Relaxed point defects in Zn3Sn2O7 (Cmc21)

Each is one defect in a periodic cell, named by the atoms that it adds and removes. Nearby atoms may have rearranged, and its site needn't be the most stable one. Unless it was free, the lattice is the bulk crystal's, which may come from another functional.

One interstitial Sn atom (O56Sn17Zn24, charge +4), loosely relaxed in r2SCAN:
97
Lattice="0 -10.6542 0 9.3925 2.6635 -5.3122 9.3925 -2.6635 5.3122" pbc="T T T"
O 9.354 -3.375 -4.667
O 9.369 1.968 -4.67
O 7.796 -5.904 -4.404
O 7.896 -0.614 -4.427
O 10.69 -5.799 -4.201
O 10.658 -0.418 -4.088
O 6.71 -8.275 -3.707
O 6.691 -3.038 -3.594
O 11.769 -3.203 -3.368
O 11.844 -8.543 -3.318
O 13.258 -6.117 -2.956
O 13.253 -0.76 -2.985
O 5.539 -6.06 -2.949
O 5.544 -0.608 -2.828
Zn 9.571 1.276 -2.656
Zn 9.558 -3.978 -2.645
Sn 7.49 -1.345 -2.552
Sn 7.54 -6.687 -2.464
Sn 11.341 -6.735 -2.502
Zn 13.149 -4.222 -2.502
Sn 11.374 -1.398 -2.455
Zn 13.298 1.141 -2.355
Zn 5.678 -9.312 -2.252
Zn 5.684 -4.177 -2.183
O 9.393 -7.412 -2.002
O 9.394 -2.056 -1.99
O 7.95 -4.819 -1.78
Zn 3.879 -0.936 -1.833
O 7.948 0.518 -1.804
O 10.797 -5.016 -1.489
O 10.796 0.296 -1.448
O 16.188 -5.123 -1.073
O 6.701 -7.76 -0.997
O 16.255 0.303 -0.961
O 6.781 -2.381 -0.938
O 12.019 -2.353 -0.759
O 11.81 -7.627 -0.719
O 2.515 -4.895 -0.665
Zn 14.943 -3.741 -0.684
O 2.637 0.352 -0.735
O 14.922 -1.901 -0.36
O 5.561 -10.095 -0.305
O 13.358 -9.998 -0.285
O 14.922 -7.469 -0.29
O 5.595 -4.776 -0.262
O 3.858 -7.332 -0.242
O 13.307 -4.803 -0.24
O 3.87 -2.03 -0.196
Zn 9.606 -6.778 0.007
Zn 0.095 -4.089 -0.008
Zn 9.515 -1.424 -0.027
Sn 7.489 -9.392 0.062
Sn 16.867 -6.66 0.092
Sn 7.518 -4.034 0.093
Sn 16.905 -1.457 0.085
Sn 11.359 -9.396 0.224
Sn 1.926 -6.712 0.158
Sn 11.377 -4.05 0.212
Sn 1.94 -1.413 0.238
Sn 15.163 -9.378 0.427
Zn 3.962 -9.229 0.381
Zn 13.163 -6.826 0.391
Zn 5.653 -6.67 0.37
Zn 3.943 -3.939 0.36
Zn 5.675 -1.333 0.382
Zn 13.21 -1.332 0.462
O 9.401 -8.716 0.679
O 9.433 -3.368 0.673
O 7.982 -5.915 0.828
O 8.01 -0.543 0.896
O 10.869 -11.179 1.096
O 10.817 -5.769 1.182
Zn 14.32 -4.741 1.451
O 6.757 -8.354 1.643
O 6.828 -3.056 1.729
O 12.008 -8.445 1.907
O 12.019 -3.135 1.938
O 5.577 -11.361 2.35
O 13.292 -11.36 2.388
O 13.353 -6.151 2.361
O 5.542 -6.057 2.469
Sn 7.585 -6.738 2.637
Zn 9.447 -9.319 2.658
Zn 9.482 -3.999 2.668
Sn 7.522 -1.362 2.694
Sn 11.369 -12.022 2.858
Zn 5.674 -9.453 2.947
Sn 11.422 -6.673 2.888
Zn 5.637 -4.071 2.932
Zn 13.234 -9.479 3.108
O 9.444 -7.388 3.303
O 9.425 -2.044 3.318
O 7.944 -10.209 3.598
O 7.947 -4.916 3.551
O 10.801 -10.256 3.732
O 10.766 -4.955 3.822
Zn 9.394 -12.093 5.304

One interstitial Sn atom (O56Sn17Zn24, charge +2), loosely relaxed in r2SCAN:
97
Lattice="0 -10.6542 0 9.3925 2.6635 -5.3122 9.3925 -2.6635 5.3122" pbc="T T T"
Zn 9.467 -1.358 -5.238
O 9.338 2.022 -4.675
O 9.332 -3.312 -4.646
O 7.818 -5.844 -4.417
O 7.851 -0.55 -4.437
O 10.578 -5.693 -4.147
O 10.607 -0.294 -4.001
O 6.642 -8.264 -3.689
O 6.662 -3.057 -3.645
O 11.84 -8.511 -3.262
O 11.718 -3.231 -3.191
O 5.397 -5.91 -2.959
O 5.509 -0.686 -3.006
O 13.178 -6.054 -2.886
O 13.221 -0.759 -2.945
Zn 9.492 1.248 -2.713
Sn 7.427 -6.661 -2.581
Zn 9.493 -3.976 -2.609
Sn 7.438 -1.357 -2.593
Sn 11.162 -6.719 -2.545
Zn 5.643 -9.434 -2.352
Zn 13.325 -4.021 -2.405
Sn 11.325 -1.354 -2.42
Zn 13.336 1.155 -2.332
Zn 3.909 -1.398 -2.159
O 9.278 -7.426 -2.079
Zn 3.856 -6.926 -2.121
Zn 5.895 -3.911 -1.989
O 9.334 -2.043 -2.02
O 7.86 0.528 -1.849
O 7.871 -4.812 -1.747
O 10.623 0.286 -1.373
O 10.596 -5.083 -1.337
O 6.686 -7.628 -0.99
O 16.112 -5.027 -0.99
O 16.253 0.294 -1.019
Zn 13.44 -6.373 -0.945
O 6.776 -2.357 -0.934
O 11.738 -7.534 -0.759
O 2.495 -10.145 -0.604
O 15.098 -7.529 -0.613
O 11.768 -2.124 -0.562
O 2.381 -4.806 -0.468
O 13.256 -4.48 -0.451
O 5.561 -9.982 -0.358
O 14.911 -1.997 -0.372
O 13.255 -9.92 -0.317
O 3.848 -7.285 -0.151
O 5.596 -4.691 -0.196
O 3.851 -1.886 -0.166
Zn 18.747 -9.392 -0.019
Sn 7.515 -9.286 -0.013
Sn 16.879 -6.661 0.025
Zn 9.649 -6.635 0.01
Zn 9.567 -1.333 -0.014
Sn 16.845 -1.363 0.063
Sn 11.343 -9.323 0.183
Sn 7.559 -4.044 0.175
Sn 11.388 -4.002 0.244
Zn 15.144 -9.421 0.258
Sn 1.913 -6.656 0.26
Zn 15.026 -3.9 0.313
Sn 1.944 -1.294 0.258
Zn 5.677 -1.218 0.291
Zn 3.949 -9.208 0.394
Zn 5.658 -6.591 0.361
Zn 3.946 -3.811 0.351
Zn 13.302 -1.189 0.362
O 9.414 -8.598 0.619
O 9.431 -3.308 0.695
O 7.952 -0.492 0.835
O 8.066 -5.866 0.929
O 10.689 -10.932 1.301
Sn 13.632 -7.161 1.321
O 10.896 -5.718 1.301
O 6.808 -8.297 1.619
O 6.818 -3.047 1.734
O 11.993 -8.372 2.006
O 11.887 -3.174 2.061
O 5.568 -11.378 2.233
O 13.261 -11.376 2.348
O 5.591 -5.973 2.294
Zn 9.545 -9.375 2.575
Sn 7.496 -6.672 2.738
Zn 9.496 -3.95 2.689
Sn 7.524 -1.37 2.665
Zn 5.957 -9.543 2.76
Sn 11.379 -12.004 2.899
O 13.262 -6.051 3.009
Zn 5.644 -4.085 2.977
Sn 11.243 -6.632 3.063
O 9.365 -7.415 3.342
O 9.426 -1.996 3.317
O 8.024 -10.18 3.498
O 7.952 -4.857 3.565
O 10.898 -10.186 3.804
O 10.638 -4.932 3.963

O in place of one Zn atom (O57Sn16Zn23, charge +2), loosely relaxed in r2SCAN:
96
Lattice="0 -10.6542 0 9.3925 2.6635 -5.3122 9.3925 -2.6635 5.3122" pbc="T T T"
O 9.381 -3.326 -4.681
O 9.441 2.078 -4.734
O 7.928 -0.499 -4.466
O 10.684 -5.672 -4
O 10.605 -0.314 -3.939
O 6.759 -8.296 -3.724
O 6.68 -2.954 -3.7
O 11.849 -8.532 -3.197
O 11.822 -3.199 -3.172
O 5.563 -5.954 -3.053
O 5.539 -0.586 -3.027
O 13.238 -0.723 -2.948
Zn 9.547 -4.027 -2.67
Zn 9.516 1.307 -2.674
Sn 7.486 -6.672 -2.618
O 13.243 -5.966 -2.64
Sn 7.471 -1.344 -2.623
Zn 5.694 -9.329 -2.4
Sn 11.395 -6.678 -2.406
Sn 11.349 -1.355 -2.375
Zn 13.375 -9.474 -2.277
Zn 5.679 -4.075 -2.325
Zn 13.375 -4.101 -2.214
O 9.353 -7.401 -2.045
O 9.345 -2.05 -2.024
O 7.895 -4.808 -1.829
O 7.819 0.527 -1.778
O 10.615 -5.048 -1.295
O 10.608 0.302 -1.316
O 6.607 -7.805 -1.076
O 16.119 -4.986 -1.026
O 6.666 -2.365 -1.045
O 16.141 0.34 -1.039
O 2.75 -10.239 -0.667
O 5.072 -10.183 -0.53
O 11.802 -7.437 -0.52
O 2.374 -4.791 -0.516
O 11.825 -2.103 -0.528
O 14.949 -7.359 -0.407
O 3.884 -7.105 -0.362
O 5.555 -4.719 -0.37
O 14.972 -2.011 -0.399
O 13.256 -9.913 -0.31
O 3.866 -2.027 -0.263
O 13.252 -4.536 -0.2
O 3.921 -9.646 -0.005
Zn 0.116 -9.257 -0.024
Zn 9.621 -6.576 -0.03
Sn 16.866 -6.638 0.016
Zn 0.162 -4.042 0.009
Sn 7.487 -4.015 0.038
Zn 9.508 -1.29 -0.033
Sn 16.923 -1.316 -0.006
Sn 7.615 -9.239 0.06
Sn 11.37 -9.284 0.243
Zn 15.092 -9.229 0.304
Sn 2.017 -6.686 0.294
Zn 13.377 -6.463 0.316
Sn 11.345 -3.949 0.262
Zn 15.091 -3.89 0.328
Sn 1.998 -1.409 0.329
Zn 13.398 -1.161 0.332
Zn 5.635 -6.653 0.361
Zn 3.954 -3.932 0.387
Zn 5.677 -1.418 0.409
O 9.415 -8.532 0.634
O 9.349 -3.247 0.616
O 17.292 -8.496 0.837
O 7.889 -5.908 0.788
O 7.82 -0.492 0.783
O 10.578 -10.888 1.32
O 10.628 -5.558 1.382
O 6.681 -8.333 1.595
O 6.705 -2.945 1.609
O 11.795 -8.529 2.127
O 11.834 -3.164 2.115
O 5.554 -11.29 2.257
O 13.257 -11.321 2.298
O 5.556 -5.953 2.284
O 13.255 -6.059 2.356
Sn 7.52 -11.963 2.693
Zn 9.635 -9.32 2.698
Sn 7.494 -6.672 2.681
Zn 9.591 -4.012 2.657
Sn 11.383 -11.956 2.817
Zn 5.59 -9.408 2.912
Sn 11.368 -6.665 2.922
Zn 13.367 -9.424 3.027
Zn 13.367 -4.167 3.03
Zn 5.679 -4.068 2.96
O 9.378 -7.366 3.291
O 9.431 -2.041 3.279
O 7.927 -4.789 3.447
O 7.975 -10.123 3.483
O 10.707 -10.44 4.026
O 10.693 -5.014 4.007

O in place of one Zn atom (O57Sn16Zn23, charge +4), loosely relaxed in r2SCAN:
96
Lattice="0 -10.6542 0 9.3925 2.6635 -5.3122 9.3925 -2.6635 5.3122" pbc="T T T"
O 9.381 -3.331 -4.671
O 9.435 2.075 -4.726
O 10.689 -5.678 -3.986
O 10.592 -0.308 -3.915
O 6.724 -8.258 -3.77
O 6.664 -2.945 -3.73
O 11.841 -8.539 -3.178
O 11.825 -3.208 -3.158
O 5.559 -5.926 -3.063
O 5.537 -0.583 -3.041
O 13.246 -0.721 -2.942
Zn 9.564 -4.017 -2.656
Zn 9.545 1.32 -2.653
Sn 7.505 -6.661 -2.623
O 13.263 -5.96 -2.644
Sn 7.48 -1.341 -2.626
Zn 5.699 -9.319 -2.422
Sn 11.403 -6.679 -2.395
Sn 11.359 -1.358 -2.365
Zn 13.384 -9.473 -2.27
Zn 5.694 -4.049 -2.316
Zn 13.39 -4.098 -2.211
O 9.353 -7.397 -2.032
O 9.339 -2.049 -2.014
O 7.886 -4.792 -1.848
O 7.797 0.552 -1.813
O 10.613 -5.054 -1.284
O 10.596 0.284 -1.29
O 6.601 -7.796 -1.101
O 16.071 -5.031 -1.071
O 6.626 -2.394 -1.075
O 16.085 0.303 -1.089
O 2.753 -10.21 -0.644
O 5.049 -10.153 -0.53
O 11.802 -7.435 -0.508
O 2.376 -4.793 -0.495
O 11.826 -2.104 -0.514
O 14.948 -7.394 -0.407
O 3.89 -7.102 -0.366
O 5.551 -4.744 -0.377
O 14.978 -2.042 -0.397
O 13.26 -9.917 -0.3
O 3.873 -2.013 -0.261
O 13.26 -4.557 -0.209
O 3.918 -9.609 -0.007
Zn 0.136 -9.267 -0.02
Sn 7.62 -9.229 0.043
Sn 16.884 -6.651 0.015
Zn 9.634 -6.58 -0.026
Zn 0.189 -4.042 0.019
Sn 7.505 -4.019 0.034
Zn 9.518 -1.283 -0.035
Sn 16.939 -1.33 -0.007
Sn 11.373 -9.286 0.251
Zn 15.116 -9.265 0.325
Sn 2.012 -6.693 0.307
Zn 13.382 -6.484 0.345
Sn 11.351 -3.951 0.265
Zn 15.111 -3.925 0.336
Sn 1.999 -1.411 0.345
Zn 13.404 -1.166 0.328
Zn 5.664 -6.661 0.356
Zn 3.965 -3.92 0.401
Zn 5.686 -1.41 0.405
O 9.409 -8.527 0.643
O 9.349 -3.243 0.619
O 7.783 -0.499 0.744
O 17.282 -8.519 0.808
O 7.884 -5.917 0.777
O 17.307 -3.194 0.817
O 10.55 -10.88 1.338
O 10.617 -5.557 1.395
O 6.647 -8.303 1.561
O 6.685 -2.936 1.582
O 11.781 -8.537 2.143
O 11.819 -3.174 2.132
O 5.55 -11.264 2.252
O 13.256 -11.32 2.297
O 5.558 -5.921 2.278
O 13.258 -6.061 2.366
Sn 7.524 -11.96 2.679
Zn 9.645 -9.319 2.7
Sn 7.511 -6.666 2.681
Zn 9.614 -4.012 2.657
Sn 11.378 -11.958 2.813
Zn 5.626 -9.385 2.94
Sn 11.372 -6.671 2.929
Zn 13.37 -9.421 3.015
Zn 13.365 -4.165 3.028
Zn 5.7 -4.043 2.989
O 9.374 -7.37 3.311
O 9.416 -2.045 3.283
O 7.93 -4.78 3.434
O 7.953 -10.105 3.454
O 10.695 -10.455 4.043
O 10.698 -5.023 4.023

O in place of one Zn atom (O57Sn16Zn23, charge -2), loosely relaxed in r2SCAN:
96
Lattice="0 -10.6542 0 9.3925 2.6635 -5.3122 9.3925 -2.6635 5.3122" pbc="T T T"
O 9.355 -3.282 -4.715
O 9.334 2.038 -4.674
O 7.934 -5.854 -4.457
O 7.936 -0.502 -4.435
O 10.62 -5.56 -3.952
O 10.649 -0.244 -3.976
O 6.744 -8.373 -3.619
O 6.75 -3.029 -3.629
O 11.833 -8.522 -3.208
O 11.845 -3.169 -3.236
O 5.562 -6.019 -3.05
O 5.564 -0.651 -3.002
O 13.254 -0.736 -2.982
Zn 9.519 -4.068 -2.721
Zn 9.566 1.286 -2.71
Sn 7.488 -6.697 -2.626
Sn 7.495 -1.37 -2.614
O 13.183 -5.929 -2.455
Sn 11.358 -6.671 -2.433
Zn 5.644 -4.14 -2.374
Sn 11.35 -1.354 -2.432
Zn 13.321 -9.496 -2.284
Zn 5.62 -9.399 -2.345
Zn 13.33 -4.045 -2.18
O 9.381 -7.396 -2.044
O 9.394 -2.076 -2.048
O 7.918 -4.846 -1.801
O 7.988 0.47 -1.788
O 10.624 -5.033 -1.299
O 10.689 0.287 -1.34
O 6.77 -7.671 -0.975
O 6.788 -2.318 -0.967
O 16.123 0.327 -0.984
O 16.191 -4.919 -0.935
O 2.138 -10.114 -0.568
O 11.888 -2.162 -0.62
O 11.774 -7.469 -0.546
O 2.313 -4.699 -0.516
O 5.682 -10.095 -0.436
O 14.93 -7.366 -0.365
O 3.799 -6.967 -0.425
O 5.543 -4.684 -0.39
O 14.923 -2.007 -0.388
O 13.256 -9.942 -0.309
O 3.845 -1.937 -0.33
O 13.254 -4.509 -0.152
Zn 0.184 -9.314 -0.032
Sn 7.591 -9.294 0.02
Sn 16.817 -6.656 -0.007
Zn 9.584 -6.606 -0.035
Zn 0.169 -3.989 -0.008
Sn 7.466 -4.023 0.036
Zn 9.516 -1.314 -0.024
Sn 16.864 -1.32 0.048
Sn 1.963 -6.647 0.227
Zn 13.351 -6.457 0.198
Sn 1.963 -1.271 0.227
Sn 11.376 -9.308 0.254
Zn 15.061 -9.209 0.291
Zn 5.544 -6.725 0.313
Sn 11.334 -3.95 0.261
Zn 3.938 -3.875 0.331
Zn 15.087 -3.881 0.337
Zn 5.643 -1.327 0.33
O 4.756 -9.306 0.432
Zn 13.332 -1.186 0.378
O 9.441 -8.6 0.622
O 9.368 -3.267 0.6
O 7.964 -5.838 0.873
O 7.956 -0.485 0.883
O 10.726 -11 1.265
O 10.656 -5.587 1.342
O 6.961 -8.402 1.725
O 6.747 -3.026 1.657
O 11.847 -8.502 2.082
O 11.869 -3.157 2.08
O 5.537 -11.397 2.262
O 13.247 -11.381 2.345
O 13.248 -6.066 2.342
O 5.547 -6.032 2.25
Zn 5.395 -9.444 2.35
Zn 9.507 -4.016 2.639
Sn 7.473 -12.002 2.709
Zn 9.477 -9.316 2.65
Sn 7.486 -6.684 2.704
Sn 11.35 -11.996 2.921
Sn 11.356 -6.668 2.897
Zn 5.674 -4.12 2.942
Zn 13.337 -9.466 2.989
Zn 13.347 -4.176 2.979
O 9.337 -2.066 3.195
O 9.389 -7.364 3.259
O 7.894 -4.819 3.513
O 7.972 -10.21 3.555
O 10.651 -10.325 3.926
O 10.65 -5.004 3.96

O in place of one Zn atom (O57Sn16Zn23, charge -4), loosely relaxed in r2SCAN:
96
Lattice="0 -10.6542 0 9.3925 2.6635 -5.3122 9.3925 -2.6635 5.3122" pbc="T T T"
Zn 9.393 -1.405 -5.21
O 9.394 -3.379 -4.631
O 9.394 1.832 -4.486
O 7.697 -5.856 -4.315
O 11.102 -5.858 -4.332
O 7.906 -0.484 -4.285
O 10.885 -0.486 -4.295
O 6.765 -8.448 -3.383
O 12.023 -8.443 -3.399
O 6.804 -3.077 -3.409
O 12.005 -3.054 -3.447
O 5.424 -6.077 -2.887
O 13.366 -6.074 -2.892
O 5.504 -0.68 -2.926
O 13.28 -0.666 -2.926
Zn 9.392 -9.268 -2.578
Sn 7.407 -6.686 -2.53
Sn 11.38 -6.683 -2.541
Sn 7.421 -1.304 -2.494
Sn 11.368 -1.303 -2.499
Zn 9.388 -3.868 -2.381
Zn 5.43 -9.456 -2.255
Zn 13.348 -9.442 -2.252
Zn 5.516 -4.174 -2.313
Zn 13.246 -4.169 -2.319
O 9.396 -1.87 -2.25
O 9.397 -7.291 -1.991
O 10.934 -4.897 -1.681
O 7.878 -4.92 -1.648
O 7.974 0.478 -1.579
O 10.817 0.481 -1.589
O 2.705 0.27 -0.891
O 16.084 0.279 -0.875
O 2.585 -4.918 -0.765
O 6.855 -2.168 -0.764
O 11.963 -2.193 -0.791
O 6.95 -7.488 -0.715
O 11.857 -7.5 -0.739
O 16.197 -4.913 -0.743
O 5.522 -9.945 -0.277
O 13.263 -9.944 -0.276
O 3.914 -7.295 -0.268
O 14.874 -7.294 -0.252
O 5.524 -4.632 -0.309
O 13.263 -4.64 -0.308
O 9.398 -3.415 -0.24
O 3.882 -1.985 -0.227
O 14.902 -1.974 -0.221
Zn 9.369 -6.673 -0.004
Sn 11.363 -3.952 0.12
Sn 7.425 -3.944 0.128
Sn 7.434 -9.294 0.178
Sn 11.348 -9.292 0.17
Sn 1.949 -6.697 0.19
Sn 16.836 -6.696 0.203
Zn 9.385 -1.452 0.181
Sn 1.912 -1.283 0.195
Sn 16.871 -1.281 0.205
Zn 3.766 -9.187 0.383
Zn 15.016 -9.187 0.389
Zn 5.565 -6.528 0.396
Zn 13.214 -6.534 0.395
Zn 3.828 -3.868 0.406
Zn 14.941 -3.853 0.403
Zn 5.594 -1.224 0.489
Zn 13.174 -1.215 0.481
O 9.395 -8.592 0.697
O 7.999 -11.012 1.109
O 10.815 -11.04 1.078
O 10.698 -5.654 1.144
O 8.089 -5.632 1.174
O 6.762 -8.273 1.805
O 12.032 -8.27 1.791
O 6.762 -3.05 1.806
O 11.999 -3.06 1.806
O 9.376 -2.497 1.998
O 5.65 -11.383 2.417
O 13.135 -11.389 2.414
O 5.528 -5.936 2.378
O 13.25 -5.933 2.377
Zn 9.387 -4.32 2.521
Zn 9.382 -9.281 2.723
Sn 7.73 -12.076 2.932
Sn 11.05 -12.082 2.923
Sn 7.398 -6.652 2.874
Sn 11.377 -6.652 2.858
Zn 5.695 -9.508 3.049
Zn 13.088 -9.511 3.037
Zn 5.606 -4.013 3.129
Zn 13.17 -4.012 3.126
O 9.389 -7.297 3.356
O 7.783 -9.989 3.609
O 10.997 -9.988 3.589
O 7.951 -4.885 3.761
O 10.822 -4.891 3.752
O 9.396 -12.055 4.104

O in place of one Zn atom (O57Sn16Zn23, charge +1, atomic moments summing to 0.9 μB), loosely relaxed in r2SCAN:
96
Lattice="0 -10.6542 0 9.3925 2.6635 -5.3122 9.3925 -2.6635 5.3122" pbc="T T T"
O 9.392 -3.321 -4.686
O 9.454 2.078 -4.739
O 7.913 -5.806 -4.444
O 7.948 -0.476 -4.423
O 10.683 -5.682 -4.027
O 10.617 -0.325 -3.966
O 6.822 -8.332 -3.685
O 6.722 -2.998 -3.649
O 11.861 -8.53 -3.216
O 11.84 -3.193 -3.195
O 5.556 -5.995 -3.061
O 5.541 -0.61 -3.011
O 13.232 -0.727 -2.949
O 13.229 -5.963 -2.661
Zn 9.506 -4.032 -2.685
Zn 9.486 1.297 -2.681
Sn 7.479 -6.68 -2.613
Sn 7.46 -1.359 -2.61
Zn 5.687 -9.341 -2.435
Sn 11.389 -6.675 -2.426
Sn 11.34 -1.363 -2.392
Zn 13.366 -9.477 -2.281
Zn 5.651 -4.111 -2.347
Zn 13.374 -4.105 -2.215
O 9.361 -7.404 -2.049
O 9.353 -2.054 -2.028
O 7.905 -4.837 -1.792
O 7.817 0.51 -1.743
O 10.617 -5.035 -1.321
O 10.609 0.306 -1.338
O 6.63 -7.785 -1.043
O 16.16 -4.947 -0.974
O 6.718 -2.336 -0.988
O 16.178 0.368 -0.995
O 2.751 -10.221 -0.677
O 5.044 -10.126 -0.504
O 11.807 -7.435 -0.543
O 2.39 -4.803 -0.539
O 11.831 -2.104 -0.547
O 14.946 -7.331 -0.416
O 3.875 -7.128 -0.369
O 5.548 -4.71 -0.374
O 14.972 -1.982 -0.398
O 13.247 -9.909 -0.32
O 3.867 -2.019 -0.268
O 13.248 -4.527 -0.198
O 3.905 -9.62 0.001
Zn 0.088 -9.255 -0.031
Zn 9.596 -6.562 -0.047
Sn 16.859 -6.627 0.025
Zn 0.139 -4.037 0.005
Sn 7.474 -4.014 0.048
Zn 9.485 -1.294 -0.041
Sn 16.926 -1.312 0.001
Sn 7.614 -9.229 0.072
Sn 11.362 -9.273 0.226
Zn 15.075 -9.2 0.283
Sn 2.009 -6.689 0.283
Zn 13.369 -6.454 0.306
Sn 11.338 -3.947 0.251
Zn 15.074 -3.859 0.329
Sn 1.992 -1.406 0.319
Zn 13.383 -1.152 0.316
Zn 5.623 -6.637 0.353
Zn 3.947 -3.931 0.386
Zn 5.667 -1.421 0.412
O 9.418 -8.524 0.633
O 9.356 -3.248 0.616
O 7.905 -5.891 0.825
O 7.84 -0.474 0.82
O 10.587 -10.895 1.291
O 10.641 -5.57 1.357
O 6.704 -8.353 1.634
O 6.736 -2.98 1.655
O 11.8 -8.527 2.104
O 11.835 -3.16 2.103
O 5.553 -11.317 2.257
O 13.256 -11.329 2.289
O 13.249 -6.059 2.349
O 5.56 -5.969 2.285
Sn 7.51 -11.97 2.705
Zn 9.615 -9.324 2.695
Sn 7.487 -6.676 2.697
Zn 9.574 -4.012 2.653
Sn 11.374 -11.957 2.805
Zn 5.558 -9.431 2.891
Sn 11.364 -6.671 2.911
Zn 13.349 -9.431 3.019
Zn 13.36 -4.17 3.025
Zn 5.665 -4.085 2.955
O 9.386 -7.368 3.291
O 9.438 -2.041 3.278
O 7.987 -10.14 3.512
O 7.954 -4.812 3.486
O 10.715 -10.427 3.996
O 10.714 -5.003 3.981

O in place of one Zn atom (O57Sn16Zn23, charge -1, atomic moments summing to 0.9 μB), loosely relaxed in r2SCAN:
96
Lattice="0 -10.6542 0 9.3925 2.6635 -5.3122 9.3925 -2.6635 5.3122" pbc="T T T"
O 9.381 -3.273 -4.715
O 9.334 2.026 -4.672
O 7.909 -0.516 -4.469
O 10.647 -0.267 -3.969
O 10.629 -5.559 -3.925
O 6.739 -8.314 -3.698
O 6.726 -3.001 -3.67
O 11.809 -8.543 -3.185
O 11.861 -3.176 -3.215
O 5.561 -5.988 -3.07
O 13.246 -0.718 -2.974
O 5.558 -0.623 -2.988
Zn 9.551 -4.06 -2.701
Zn 9.549 1.301 -2.693
Sn 7.493 -6.683 -2.644
O 13.244 -5.97 -2.581
Sn 7.49 -1.363 -2.625
Zn 5.686 -9.364 -2.406
Sn 11.397 -6.673 -2.424
Zn 5.658 -4.113 -2.363
Sn 11.35 -1.355 -2.418
Zn 13.344 -9.476 -2.294
Zn 13.364 -4.092 -2.208
O 9.381 -2.072 -2.057
O 9.377 -7.387 -2.046
O 7.915 -4.831 -1.83
O 7.899 0.512 -1.813
O 10.639 -5.045 -1.287
O 10.63 0.273 -1.311
O 6.699 -7.723 -1.047
O 16.157 -4.967 -0.997
O 6.753 -2.345 -1.011
O 16.108 0.322 -1.035
O 2.136 -10.138 -0.566
O 11.848 -2.126 -0.574
O 11.801 -7.455 -0.529
O 2.373 -4.759 -0.533
O 5.578 -10.1 -0.376
O 14.947 -7.342 -0.4
O 3.84 -7.126 -0.395
O 5.542 -4.7 -0.388
O 14.932 -2.013 -0.386
O 13.25 -9.933 -0.314
O 3.846 -1.944 -0.317
O 13.259 -4.53 -0.183
Zn 0.218 -9.32 -0.013
Sn 7.582 -9.271 0.031
Zn 9.599 -6.589 -0.047
Sn 16.875 -6.644 0.009
Zn 0.173 -3.98 -0.011
Sn 7.474 -4.021 0.022
Zn 9.537 -1.306 -0.015
Sn 16.875 -1.319 0.012
Sn 2.004 -6.669 0.248
Sn 1.958 -1.292 0.244
Sn 11.37 -9.3 0.251
Zn 15.077 -9.217 0.276
Zn 5.585 -6.677 0.327
Zn 13.366 -6.464 0.296
Sn 11.347 -3.95 0.263
Zn 3.943 -3.876 0.346
Zn 15.1 -3.89 0.328
O 4.635 -9.401 0.385
Zn 5.661 -1.408 0.368
Zn 13.354 -1.177 0.369
O 9.42 -8.576 0.62
O 9.363 -3.267 0.59
O 17.334 -8.514 0.814
O 7.936 -5.864 0.823
O 7.907 -0.493 0.822
O 10.668 -10.944 1.325
O 10.646 -5.579 1.359
O 6.795 -8.337 1.641
O 6.711 -2.99 1.612
O 11.845 -8.517 2.096
O 11.851 -3.173 2.098
O 13.253 -11.384 2.345
O 5.54 -11.325 2.259
O 13.247 -6.059 2.349
O 5.553 -5.983 2.267
Zn 9.544 -4.017 2.644
Sn 7.481 -11.993 2.685
Zn 9.546 -9.339 2.656
Sn 7.489 -6.677 2.681
Sn 11.357 -11.999 2.926
Zn 5.609 -9.419 2.853
Sn 11.355 -6.681 2.905
Zn 5.668 -4.091 2.947
Zn 13.365 -9.468 3.008
Zn 13.354 -4.164 2.998
O 9.333 -2.059 3.185
O 9.38 -7.379 3.251
O 7.915 -10.14 3.477
O 7.903 -4.808 3.475
O 10.634 -10.358 3.981
O 10.637 -5.048 3.993
